Relaxed structures: P6/mmm La10Si8O3(10-10) on Fm-3m ZrN(100)

2 cells of La10Si8O3(10-10) on 10 of ZrN(100), with [0001] along [001]; the film is strained by +4.6% and −1.8% in the plane and −0.4% along its normal. The learned potential PET-MAD placed the film on the substrate, for up to three pairs of terminations. DFT then relaxed up to 6 Å on each side of the interface, with the rest of the substrate held and the rest of the film rigid, and the same atoms of each slab alone.

The interface (40 La, 60 N, 12 O, 32 Si and 60 Zr atoms), relaxed in r2SCAN+rVV10:
204
Lattice="3.2387 3.2387 0 -16.1933 16.1933 0 0 0 44.8" pbc="T T F"
N 0.004 0.001 6.838
N -3.234 3.24 6.838
N 0.004 3.24 6.838
N -6.473 6.478 6.838
N -3.234 6.478 6.838
N -9.712 9.717 6.838
N -6.473 9.717 6.838
N -12.95 12.956 6.838
N -9.712 12.956 6.838
N -12.95 16.194 6.838
Zr -1.618 1.62 7.041
Zr 1.621 1.62 7.041
Zr -4.856 4.858 7.041
Zr -1.618 4.858 7.041
Zr -8.095 8.097 7.041
Zr -4.856 8.097 7.041
Zr -11.334 11.336 7.041
Zr -8.095 11.336 7.041
Zr -14.572 14.574 7.041
Zr -11.334 14.574 7.041
N -1.617 1.619 9.193
N 1.621 1.619 9.193
Zr -0.001 3.237 9.226
Zr 3.238 3.238 9.226
N -4.856 4.857 9.193
N -1.617 4.857 9.193
Zr -3.239 6.476 9.226
Zr 0 6.476 9.226
N -8.095 8.096 9.193
N -4.856 8.096 9.193
Zr -6.478 9.715 9.226
Zr -3.239 9.715 9.226
N -11.333 11.335 9.193
N -8.095 11.335 9.193
Zr -9.716 12.953 9.226
Zr -6.478 12.954 9.226
N -14.572 14.573 9.193
N -11.333 14.573 9.193
Zr -12.955 16.192 9.226
Zr -9.716 16.192 9.226
N 0 0 11.502
Zr -1.619 1.619 11.502
Zr 1.619 1.619 11.502
N -3.239 3.239 11.502
N 0 3.239 11.502
Zr -4.858 4.858 11.502
Zr -1.619 4.858 11.502
N -6.477 6.477 11.502
N -3.239 6.477 11.502
Zr -8.097 8.097 11.502
Zr -4.858 8.097 11.502
N -9.716 9.716 11.502
N -6.477 9.716 11.502
Zr -11.335 11.335 11.502
Zr -8.097 11.335 11.502
N -12.955 12.955 11.502
N -9.716 12.955 11.502
Zr -14.574 14.574 11.502
Zr -11.335 14.574 11.502
N -12.955 16.193 11.502
Zr 0 0 13.793
N -1.619 1.619 13.793
N 1.619 1.619 13.793
Zr -3.239 3.239 13.793
Zr 0 3.239 13.793
N -4.858 4.858 13.793
N -1.619 4.858 13.793
Zr -6.477 6.477 13.793
Zr -3.239 6.477 13.793
N -8.097 8.097 13.793
N -4.858 8.097 13.793
Zr -9.716 9.716 13.793
Zr -6.477 9.716 13.793
N -11.335 11.335 13.793
N -8.097 11.335 13.793
Zr -12.955 12.955 13.793
Zr -9.716 12.955 13.793
N -14.574 14.574 13.793
N -11.335 14.574 13.793
Zr -12.955 16.193 13.793
Zr 1.615 1.618 16.031
Zr -1.621 4.855 16.031
Zr -4.868 8.108 16.041
Zr -11.321 14.56 16.039
N -0.003 3.235 16.124
N 3.228 3.243 16.133
Zr 1.614 4.856 16.083
N -6.48 6.48 16.098
N 0.005 6.467 16.133
Zr -1.601 8.076 16.093
N -6.485 9.717 16.132
Zr -8.1 11.334 16.085
Zr -4.882 11.35 16.115
N -9.714 12.946 16.139
Zr -8.081 14.55 16.105
N -9.713 16.19 16.106
Zr -11.353 17.827 16.092
N -3.24 6.478 16.166
N -6.48 12.952 16.228
N -12.953 16.19 16.164
N 1.606 1.622 18.227
N -1.617 4.847 18.218
Zr -6.418 6.429 18.244
Zr -12.992 13 18.248
N -4.849 8.09 18.284
N -8.105 11.336 18.251
N -11.336 14.574 18.284
Zr -0.01 3.24 18.404
N 1.614 4.85 18.366
Zr -0.006 6.474 18.404
N -1.619 8.094 18.438
Zr -6.511 9.727 18.393
N -4.83 11.283 18.416
Zr -9.706 12.924 18.404
N -8.146 14.6 18.429
N -11.336 17.808 18.423
Zr -12.959 19.424 18.393
Zr -3.266 6.499 18.474
Zr -12.922 16.154 18.458
Zr -9.713 9.724 18.726
Si 1.534 1.672 20.2
Si -1.556 4.766 20.234
La -1.619 1.628 21.003
La -4.343 10.66 21.028
Si -7.352 10.424 21.054
Si -9.038 12.115 21.102
La -8.837 15.155 21.145
La -1.363 7.792 21.188
La -11.626 18.044 21.152
Si -4.304 7.453 21.964
Si -11.985 15.116 22.003
La -6.52 12.831 22.953
La -14.363 17.465 23.569
La -1.887 5.005 23.673
La -6.133 9.205 23.684
O -12.289 18.62 23.689
O -0.773 7.122 23.751
La -10.128 13.216 23.838
O -8.7 15.029 23.802
O -4.798 11.108 23.857
La -10.584 16.906 24.439
La -2.441 8.764 24.477
Si -0.044 3.108 25.279
Si -8.185 11.261 25.317
La 3.056 3.241 26.345
Si -5.031 8.098 26.342
La -5.041 11.338 26.345
Si -13.127 16.194 26.342
Si -3.299 6.39 26.364
Si -11.396 14.486 26.364
La -0.018 6.353 26.482
La -8.115 14.45 26.482
La -0.084 3.169 28.405
O 1.245 5.079 28.428
Si -2.431 5.53 28.409
La -2.541 8.859 28.409
Si -5.938 8.986 28.412
La -8.181 11.266 28.405
O -6.852 13.175 28.428
Si -10.527 13.627 28.409
La -10.638 16.956 28.409
Si -14.035 17.082 28.412
La -0.011 6.344 30.323
La -8.108 14.441 30.323
La 3.054 3.242 30.469
Si -3.302 6.388 30.462
Si -5.03 8.097 30.476
La -5.043 11.338 30.469
Si -11.399 14.484 30.462
Si -13.127 16.193 30.476
Si -0.116 3.194 31.572
Si -8.212 11.291 31.572
La -2.465 8.781 32.395
La -10.562 16.878 32.395
La -2.071 5.15 33.069
O -4.74 11.055 33.12
La -10.168 13.246 33.069
O -12.837 19.151 33.12
O -0.694 7.009 33.173
La -6.121 9.197 33.17
O -8.79 15.106 33.173
La -14.217 17.293 33.17
La 1.612 4.706 33.855
La -6.485 12.803 33.855
Si -4.183 7.254 34.71
Si -12.279 15.351 34.71
Si 0.776 2.3 35.83
Si -0.939 4.006 35.75
Si -7.321 10.397 35.83
Si -9.036 12.103 35.75
La -1.056 7.377 35.859
La -9.153 15.473 35.859
La -4.016 10.334 36.024
La -12.113 18.43 36.024
O -2.52 8.835 37.385
O -10.616 16.932 37.385
La 1.505 4.813 37.72
La -6.592 12.909 37.72
Si -1.796 4.876 37.753
Si -9.893 12.973 37.753
La -4.091 7.176 37.934
Si -6.515 9.593 37.881
La -12.188 15.273 37.934
Si -14.611 17.69 37.881

The strained slab of P6/mmm La10Si8O3(10-10) alone (40 La, 12 O and 32 Si atoms), relaxed in r2SCAN+rVV10:
84
Lattice="3.2387 3.2387 0 -16.1933 16.1933 0 0 0 30.24" pbc="T T F"
La -1.185 7.126 6.647
La -4.207 10.143 6.638
La -9.282 15.223 6.647
La -12.303 18.239 6.638
Si 0.581 2.118 6.731
Si -1.13 3.832 6.733
Si -7.515 10.215 6.731
Si -9.226 11.929 6.733
Si -4.318 7.019 7.422
Si -12.415 15.116 7.422
La 1.349 4.59 8.412
La -6.748 12.687 8.412
O -0.965 6.908 9.02
O -4.425 10.36 9.037
O -9.061 15.005 9.02
O -12.522 18.457 9.037
La -2.245 4.95 9.327
La -6.367 9.063 9.28
La -10.342 13.047 9.327
La -14.463 17.159 9.28
La -2.688 8.629 9.937
La -10.785 16.725 9.937
Si -0.251 2.953 10.869
Si -8.348 11.05 10.869
Si -5.187 7.878 11.948
Si -13.284 15.975 11.948
La 2.899 3.022 11.951
Si -3.456 6.17 11.97
La -5.197 11.118 11.951
Si -11.553 14.267 11.97
La -0.175 6.134 12.089
La -8.272 14.23 12.089
La -0.241 2.95 14.011
O 1.089 4.859 14.035
Si -2.587 5.31 14.015
La -2.698 8.639 14.015
Si -6.095 8.766 14.018
La -8.337 11.047 14.011
O -7.008 12.956 14.035
Si -10.684 13.407 14.015
La -10.794 16.736 14.015
Si -14.191 16.863 14.018
La -0.168 6.125 15.929
La -8.264 14.221 15.929
La 2.897 3.022 16.075
Si -3.459 6.168 16.068
Si -5.187 7.877 16.082
La -5.2 11.119 16.075
Si -11.556 14.265 16.068
Si -13.284 15.974 16.082
Si -0.272 2.975 17.178
Si -8.369 11.071 17.178
La -2.622 8.562 18.001
La -10.719 16.658 18.001
La -2.228 4.93 18.675
O -4.897 10.835 18.726
La -10.324 13.027 18.675
O -12.993 18.932 18.726
O -0.85 6.789 18.78
La -6.277 8.977 18.776
O -8.947 14.886 18.78
La -14.374 17.074 18.776
La 1.455 4.487 19.461
La -6.641 12.584 19.461
Si -4.339 7.035 20.316
Si -12.436 15.131 20.316
Si 0.62 2.081 21.436
Si -1.096 3.787 21.356
Si -7.477 10.177 21.436
Si -9.193 11.883 21.356
La -1.213 7.157 21.465
La -9.309 15.254 21.465
La -4.173 10.114 21.63
La -12.269 18.211 21.63
O -2.676 8.616 22.992
O -10.773 16.713 22.992
La 1.349 4.593 23.326
La -6.748 12.69 23.326
Si -1.953 4.657 23.359
Si -10.05 12.754 23.359
La -4.248 6.957 23.541
Si -6.671 9.374 23.487
La -12.345 15.053 23.541
Si -14.768 17.471 23.487

The interface (40 La, 60 N, 12 O, 32 Si and 60 Zr atoms), relaxed in r2SCAN+rVV10:
204
Lattice="3.2387 3.2387 0 -16.1933 16.1933 0 0 0 44.8" pbc="T T F"
N 0.004 0.001 6.865
N -3.234 3.24 6.865
N 0.004 3.24 6.865
N -6.473 6.478 6.865
N -3.234 6.478 6.865
N -9.712 9.717 6.865
N -6.473 9.717 6.865
N -12.95 12.956 6.865
N -9.712 12.956 6.865
N -12.95 16.194 6.865
Zr -1.618 1.62 7.069
Zr 1.621 1.62 7.069
Zr -4.856 4.858 7.069
Zr -1.618 4.858 7.069
Zr -8.095 8.097 7.069
Zr -4.856 8.097 7.069
Zr -11.334 11.336 7.069
Zr -8.095 11.336 7.069
Zr -14.572 14.574 7.069
Zr -11.334 14.574 7.069
N -1.617 1.619 9.22
N 1.621 1.619 9.22
N -4.856 4.857 9.22
N -1.617 4.857 9.22
N -8.095 8.096 9.22
N -4.856 8.096 9.22
N -11.333 11.335 9.22
N -8.095 11.335 9.22
N -14.572 14.573 9.22
N -11.333 14.573 9.22
Zr -0.001 3.237 9.253
Zr 3.238 3.238 9.253
Zr -3.239 6.476 9.253
Zr 0 6.476 9.253
Zr -6.478 9.715 9.253
Zr -3.239 9.715 9.253
Zr -9.716 12.953 9.253
Zr -6.478 12.954 9.253
Zr -12.955 16.192 9.253
Zr -9.716 16.192 9.253
N 0 0 11.53
Zr -1.619 1.619 11.53
Zr 1.619 1.619 11.53
N -3.239 3.239 11.53
N 0 3.239 11.53
Zr -4.858 4.858 11.53
Zr -1.619 4.858 11.53
N -6.477 6.477 11.53
N -3.239 6.477 11.53
Zr -8.097 8.097 11.53
Zr -4.858 8.097 11.53
N -9.716 9.716 11.53
N -6.477 9.716 11.53
Zr -11.335 11.335 11.53
Zr -8.097 11.335 11.53
N -12.955 12.955 11.53
N -9.716 12.955 11.53
Zr -14.574 14.574 11.53
Zr -11.335 14.574 11.53
N -12.955 16.193 11.53
Zr 0 0 13.82
N -1.619 1.619 13.82
N 1.619 1.619 13.82
Zr -3.239 3.239 13.82
Zr 0 3.239 13.82
N -4.858 4.858 13.82
N -1.619 4.858 13.82
Zr -6.477 6.477 13.82
Zr -3.239 6.477 13.82
N -8.097 8.097 13.82
N -4.858 8.097 13.82
Zr -9.716 9.716 13.82
Zr -6.477 9.716 13.82
N -11.335 11.335 13.82
N -8.097 11.335 13.82
Zr -12.955 12.955 13.82
Zr -9.716 12.955 13.82
N -14.574 14.574 13.82
N -11.335 14.574 13.82
Zr -12.955 16.193 13.82
Zr -1.632 1.632 16.118
Zr -4.859 4.859 16.091
Zr -1.619 4.858 16.074
N -3.238 6.477 16.126
Zr -8.084 8.084 16.125
Zr -4.858 8.096 16.076
N -9.72 9.72 16.13
Zr -11.364 11.364 16.076
Zr -8.127 11.365 16.077
Zr -14.548 14.548 16.072
Zr -11.338 14.576 16.144
N -16.191 16.191 16.126
Zr -14.547 17.786 16.075
N -3.246 3.246 16.17
N 0.01 3.229 16.159
N -6.471 6.471 16.173
N -6.488 9.726 16.158
N -12.956 12.956 16.23
N -9.73 12.969 16.221
N -12.944 16.183 16.221
N -11.332 11.331 18.245
N -14.584 14.584 18.238
Zr -0.01 3.248 18.305
N -4.856 4.856 18.328
N -1.612 4.85 18.324
Zr -3.236 6.475 18.254
N -4.865 8.103 18.328
Zr -6.471 9.71 18.306
Zr -9.775 9.775 18.286
Zr -16.136 16.136 18.274
N -8.109 11.347 18.371
N -14.566 17.804 18.375
N -1.594 1.594 18.474
N -8.118 8.118 18.469
N -11.342 14.581 18.504
Zr -3.246 3.246 18.55
Zr -6.464 6.464 18.556
Zr -9.702 12.941 18.582
Zr -12.963 12.963 18.551
Zr -12.978 16.216 18.592
Si -8.177 14.653 20.71
Si -11.273 17.748 20.782
La -5.343 11.819 21.042
La 2.165 4.31 21.07
Si 0.047 6.427 21.314
Si -3.263 9.738 21.343
La -11.345 14.582 21.253
La -3.245 6.48 21.49
O -7.175 10.412 21.595
O 0.725 2.512 21.685
La -8.659 11.896 22.768
La -14.011 17.247 22.999
Si -8.805 15.28 23.119
La -0.698 3.934 23.186
Si -10.607 17.082 23.167
Si -0.766 7.24 23.341
La -5.795 9.031 23.252
Si -2.464 8.939 23.386
Si -5.733 12.209 24.318
Si 2.43 4.046 24.372
La -11.251 14.487 25.134
La -3.177 6.413 25.24
La 0.437 6.038 25.863
O -5.47 8.704 25.914
La -7.66 14.135 25.863
O -13.567 16.801 25.914
O -1.424 4.659 25.968
La -3.612 10.085 25.964
O -9.52 12.755 25.968
La -11.709 18.181 25.964
La 0.866 2.373 26.659
La -7.231 10.47 26.659
Si -4.9 4.902 27.488
Si -12.997 12.998 27.488
La -1.723 4.939 28.575
Si 1.526 4.938 28.572
Si -8.078 8.088 28.593
La -9.819 13.036 28.575
Si -6.571 13.034 28.572
Si -16.175 16.185 28.593
La -4.797 8.051 28.712
La -12.894 16.148 28.712
La 0.777 2.46 30.639
La -4.863 4.867 30.635
Si 0.619 5.826 30.641
Si -7.209 7.228 30.639
La -7.32 10.557 30.639
La -12.959 12.964 30.635
Si -7.478 13.922 30.641
Si -15.306 15.325 30.639
O -3.534 6.777 30.658
O -11.63 14.873 30.658
La -4.79 8.042 32.553
La -12.886 16.139 32.553
La -1.725 4.94 32.699
Si 1.526 4.937 32.706
Si -8.081 8.086 32.692
La -9.822 13.036 32.699
Si -6.57 13.033 32.706
Si -16.178 16.182 32.692
Si -1.648 8.117 33.797
Si -9.744 16.213 33.797
La 0.776 2.455 34.667
La -7.321 10.552 34.667
La 0.311 6.153 35.308
La -3.617 10.085 35.28
La -7.785 14.249 35.308
La -11.713 18.182 35.28
O -1.04 4.267 35.568
O -5.556 8.788 35.594
O -9.137 12.364 35.568
O -13.653 16.885 35.594
La -3.252 6.486 36.295
La -11.349 14.582 36.295
Si 2.382 4.082 37.133
Si -5.715 12.178 37.133
La -0.75 3.973 37.926
La -5.809 9.033 37.913
Si -2.507 8.978 37.91
La -8.846 12.07 37.926
La -13.906 17.129 37.913
Si -10.604 17.075 37.91
Si -0.786 7.254 37.959
Si -8.883 15.35 37.959

The strained slab of P6/mmm La10Si8O3(10-10) alone (40 La, 12 O and 32 Si atoms), relaxed in r2SCAN+rVV10:
84
Lattice="3.2387 3.2387 0 -16.1933 16.1933 0 0 0 30.24" pbc="T T F"
La 2.448 4.024 6.66
La -5.649 12.121 6.66
Si 0.091 6.381 6.79
Si -8.006 14.478 6.791
La -3.26 6.494 6.891
Si -3.361 9.832 6.891
La -11.357 14.591 6.891
Si -11.457 17.929 6.892
O 0.795 2.437 7.246
O -7.302 10.535 7.246
La -0.677 3.91 8.619
La -8.774 12.007 8.621
La -5.832 9.064 8.748
La -13.929 17.161 8.749
Si -0.752 7.225 8.817
Si -8.849 15.322 8.817
Si -2.475 8.95 8.885
Si -10.572 17.047 8.885
Si 2.398 4.076 9.944
Si -5.699 12.172 9.944
La -3.173 6.406 10.808
La -11.269 14.502 10.809
La 0.443 6.03 11.448
La -7.654 14.127 11.448
O -5.465 8.696 11.499
La -3.607 10.077 11.549
O -13.562 16.793 11.499
La -11.703 18.173 11.549
O -1.418 4.651 11.553
O -9.515 12.747 11.553
La 0.871 2.365 12.244
La -7.226 10.461 12.244
Si -1.656 8.132 13.073
Si -9.753 16.229 13.073
La -1.717 4.931 14.16
Si 1.531 4.93 14.157
Si -8.073 8.08 14.178
La -9.814 13.028 14.16
Si -6.565 13.026 14.157
Si -16.169 16.177 14.178
La -4.792 8.043 14.297
La -12.888 16.14 14.297
La 0.782 2.452 16.224
La -4.857 4.859 16.22
Si 0.624 5.818 16.227
O -3.528 6.768 16.244
Si -7.204 7.22 16.224
La -7.314 10.549 16.224
La -12.954 12.956 16.22
Si -7.473 13.914 16.227
O -11.625 14.865 16.244
Si -15.3 15.316 16.224
La -4.784 8.034 18.138
La -12.881 16.131 18.138
La -1.72 4.931 18.284
Si 1.532 4.928 18.291
Si -8.076 8.078 18.277
La -9.816 13.028 18.284
Si -6.565 13.025 18.291
Si -16.172 16.174 18.277
Si -1.642 8.109 19.383
Si -9.739 16.205 19.383
La 0.781 2.447 20.252
La -7.315 10.544 20.252
La 0.317 6.145 20.893
La -3.611 10.077 20.865
La -7.78 14.241 20.893
La -11.708 18.174 20.865
O -1.035 4.259 21.153
O -5.551 8.78 21.179
O -9.132 12.355 21.153
O -13.648 16.877 21.179
La -3.247 6.478 21.88
La -11.344 14.574 21.88
Si 2.387 4.073 22.718
Si -5.709 12.17 22.718
La -0.744 3.965 23.512
Si -0.781 7.246 23.545
La -5.804 9.025 23.498
Si -2.502 8.97 23.495
La -8.841 12.062 23.512
Si -8.878 15.342 23.545
La -13.901 17.121 23.498
Si -10.599 17.067 23.495

The interface (40 La, 60 N, 12 O, 32 Si and 60 Zr atoms), relaxed in r2SCAN+rVV10:
204
Lattice="3.2387 3.2387 0 -16.1933 16.1933 0 0 0 46.08" pbc="T T F"
N 0.004 0.001 6.929
N -3.234 3.24 6.929
N 0.004 3.24 6.929
N -6.473 6.478 6.929
N -3.234 6.478 6.929
N -9.712 9.717 6.929
N -6.473 9.717 6.929
N -12.95 12.956 6.929
N -9.712 12.956 6.929
N -12.95 16.194 6.929
Zr -1.618 1.62 7.133
Zr 1.621 1.62 7.133
Zr -4.856 4.858 7.133
Zr -1.618 4.858 7.133
Zr -8.095 8.097 7.133
Zr -4.856 8.097 7.133
Zr -11.334 11.336 7.133
Zr -8.095 11.336 7.133
Zr -14.572 14.574 7.133
Zr -11.334 14.574 7.133
N -1.617 1.619 9.284
N 1.621 1.619 9.284
Zr -0.001 3.237 9.317
Zr 3.238 3.238 9.317
N -4.856 4.857 9.284
N -1.617 4.857 9.284
Zr -3.239 6.476 9.317
Zr 0 6.476 9.317
N -8.095 8.096 9.284
N -4.856 8.096 9.284
Zr -6.478 9.715 9.317
Zr -3.239 9.715 9.317
N -11.333 11.335 9.284
N -8.095 11.335 9.284
Zr -9.716 12.953 9.317
Zr -6.478 12.954 9.317
N -14.572 14.573 9.284
N -11.333 14.573 9.284
Zr -12.955 16.192 9.317
Zr -9.716 16.192 9.317
N 0 0 11.594
Zr -1.619 1.619 11.594
Zr 1.619 1.619 11.594
N -3.239 3.239 11.594
N 0 3.239 11.594
Zr -4.858 4.858 11.594
Zr -1.619 4.858 11.594
N -6.477 6.477 11.594
N -3.239 6.477 11.594
Zr -8.097 8.097 11.594
Zr -4.858 8.097 11.594
N -9.716 9.716 11.594
N -6.477 9.716 11.594
Zr -11.335 11.335 11.594
Zr -8.097 11.335 11.594
N -12.955 12.955 11.594
N -9.716 12.955 11.594
Zr -14.574 14.574 11.594
Zr -11.335 14.574 11.594
N -12.955 16.193 11.594
Zr 0 0 13.884
N -1.619 1.619 13.884
N 1.619 1.619 13.884
Zr -3.239 3.239 13.884
Zr 0 3.239 13.884
N -4.858 4.858 13.884
N -1.619 4.858 13.884
Zr -6.477 6.477 13.884
Zr -3.239 6.477 13.884
N -8.097 8.097 13.884
N -4.858 8.097 13.884
Zr -9.716 9.716 13.884
Zr -6.477 9.716 13.884
N -11.335 11.335 13.884
N -8.097 11.335 13.884
Zr -12.955 12.955 13.884
Zr -9.716 12.955 13.884
N -14.574 14.574 13.884
N -11.335 14.574 13.884
Zr -12.955 16.193 13.884
Zr -1.637 1.637 16.119
Zr 1.597 1.642 16.114
Zr -1.596 4.835 16.098
Zr -4.854 4.854 16.115
N -3.227 6.466 16.123
Zr -14.585 14.585 16.146
N -0.01 0.01 16.154
N -3.242 3.242 16.229
N -0.006 3.245 16.224
N -6.47 6.47 16.194
Zr -8.087 8.086 16.195
Zr -4.858 8.097 16.165
Zr -11.348 11.348 16.163
Zr -8.101 11.339 16.154
N -12.965 12.964 16.229
Zr -11.341 14.58 16.212
N -12.966 16.204 16.178
N -9.718 9.717 16.266
N -6.474 9.712 16.254
N -9.723 12.961 16.268
Zr -3.145 6.383 18.242
Zr -0.076 0.076 18.295
Zr -3.238 3.238 18.417
Zr -0.02 3.259 18.408
N -4.81 4.81 18.395
N -1.596 4.835 18.366
Zr -9.726 9.725 18.449
Zr -13.06 16.298 18.351
N -1.648 1.648 18.506
N 1.565 1.673 18.454
Zr -6.422 6.422 18.452
N -4.808 8.046 18.455
Zr -6.493 9.73 18.459
N -11.347 11.347 18.472
N -8.1 11.337 18.465
Zr -9.673 12.911 18.474
N -11.364 14.601 18.513
N -14.658 14.657 18.47
Zr -9.783 16.26 18.509
N -4.826 11.302 18.604
O -2.968 9.443 20.628
O -10.176 16.652 20.786
La -4.103 7.34 20.871
La -11.501 14.738 20.996
La -11.965 18.44 21.211
La -4.553 11.027 21.378
Si -1.978 5.213 22.092
Si -9.763 12.997 22.369
La 1.254 5.22 22.642
La -6.843 13.314 22.911
Si 1.303 1.931 22.961
Si -6.938 10.172 23.214
Si -13.171 16.407 23.159
Si -5.262 8.496 23.264
La -1.942 8.418 23.401
La -9.905 16.381 23.481
Si 0.316 2.913 25.058
La -1.964 5.2 25.122
La -12.509 18.982 25.163
O -0.776 7.252 25.335
Si -4.362 7.601 25.252
La -4.461 10.933 25.272
Si -7.835 11.06 25.261
La -10.038 13.273 25.274
Si -12.41 15.649 25.263
O -8.792 15.267 25.46
La -5.147 5.16 27.145
La -13.243 13.256 27.145
Si 1.169 2.054 27.298
La 1.157 5.296 27.291
Si -5.199 8.442 27.284
Si -6.927 10.151 27.298
La -6.94 13.392 27.291
Si -13.296 16.538 27.284
Si -2.013 5.248 28.394
Si -10.109 13.345 28.394
La -4.362 10.835 29.217
La -12.459 18.932 29.217
O 1.459 5.012 29.942
La -3.968 7.204 29.891
O -6.637 13.109 29.942
La -12.065 15.3 29.891
La 0.079 3.154 29.992
O -2.591 9.063 29.996
La -8.018 11.251 29.992
O -10.687 17.16 29.996
La -0.301 6.777 30.687
La -8.398 14.874 30.687
Si -6.067 9.306 31.516
Si -14.163 17.403 31.516
Si -1.148 4.396 32.621
Si -2.88 6.103 32.599
La -2.89 9.344 32.603
Si -9.245 12.492 32.621
Si -10.976 14.2 32.599
La -10.986 17.44 32.603
La -1.106 1.12 32.74
La -9.202 9.217 32.74
Si -0.275 3.518 34.632
O -7.985 7.988 34.552
La -6.006 9.248 34.572
Si -8.372 11.614 34.632
O -16.081 16.085 34.552
La -14.103 17.345 34.572
La -3.615 3.614 34.679
Si -3.749 6.976 34.742
La -11.711 11.711 34.679
Si -11.846 15.073 34.742
La -1.042 1.045 36.513
La -9.138 9.142 36.513
Si -1.111 4.353 36.725
Si -9.208 12.45 36.725
La -6.125 6.125 36.836
Si -2.847 6.078 36.849
La -14.222 14.222 36.836
Si -10.943 14.174 36.849
Si -6.054 9.286 37.592
Si -14.151 17.382 37.592
La -0.148 6.623 38.496
La -8.244 14.719 38.496
O -1.77 1.772 39.117
O -9.867 9.869 39.117
La 0.289 2.955 39.249
La -7.808 11.051 39.249

The strained slab of P6/mmm La10Si8O3(10-10) alone (40 La, 12 O and 32 Si atoms), relaxed in r2SCAN+rVV10:
84
Lattice="3.2387 3.2387 0 -16.1933 16.1933 0 0 0 32" pbc="T T F"
La -3.71 6.942 6.657
La -11.806 15.039 6.657
O -2.522 8.993 6.952
O -10.618 17.09 6.952
La -4.172 10.642 7.429
La -12.268 18.739 7.429
Si -2.014 5.245 8.351
Si -10.11 13.341 8.351
Si 1.209 2.021 9.103
La 1.184 5.284 9.06
Si -6.888 10.117 9.103
La -6.912 13.38 9.059
Si -5.154 8.386 9.213
Si -13.251 16.482 9.213
La -1.887 8.359 9.442
La -9.984 16.456 9.442
Si 0.281 2.943 11.208
Si -7.816 11.04 11.208
La -1.968 5.199 11.325
Si -4.346 7.582 11.322
La -4.431 10.9 11.255
La -10.064 13.296 11.325
Si -12.443 15.679 11.322
La -12.527 18.997 11.255
O -0.681 7.152 11.495
O -8.778 15.249 11.495
La -5.155 5.164 13.196
La -13.252 13.261 13.196
Si 1.161 2.059 13.349
La 1.148 5.3 13.342
Si -5.208 8.446 13.335
Si -6.936 10.155 13.349
La -6.949 13.397 13.342
Si -13.305 16.543 13.335
Si -2.022 5.253 14.445
Si -10.118 13.35 14.445
La -4.371 10.84 15.268
La -12.468 18.937 15.268
La -3.977 7.209 15.943
La -12.074 15.305 15.943
La 0.07 3.159 16.044
O 1.451 5.017 15.993
O -2.599 9.068 16.047
La -8.026 11.255 16.044
O -6.646 13.114 15.993
O -10.696 17.164 16.047
La -0.31 6.782 16.738
La -8.407 14.879 16.738
Si -6.075 9.311 17.567
Si -14.172 17.407 17.567
Si -1.157 4.4 18.673
Si -2.888 6.108 18.651
La -2.898 9.348 18.654
Si -9.253 12.497 18.673
Si -10.985 14.205 18.651
La -10.995 17.445 18.654
La -1.115 1.125 18.791
La -9.211 9.222 18.791
O -7.994 7.993 20.603
La -6.015 9.252 20.623
O -16.09 16.09 20.603
La -14.112 17.349 20.623
Si -0.284 3.522 20.683
La -0.385 6.858 20.73
Si -8.381 11.619 20.683
La -8.481 14.954 20.73
Si -3.758 6.981 20.793
Si -11.855 15.078 20.793
La -1.05 1.05 22.564
La -9.147 9.147 22.564
Si -1.12 4.358 22.777
Si -9.217 12.455 22.777
Si -2.856 6.082 22.901
La -2.895 9.368 22.887
Si -10.952 14.179 22.901
La -10.992 17.465 22.887
Si -6.063 9.29 23.643
Si -14.16 17.387 23.643
La -0.156 6.627 24.547
La -8.253 14.724 24.547
O 1.46 5.015 25.169
O -6.637 13.112 25.169
La 0.28 2.959 25.3
La -7.817 11.056 25.3
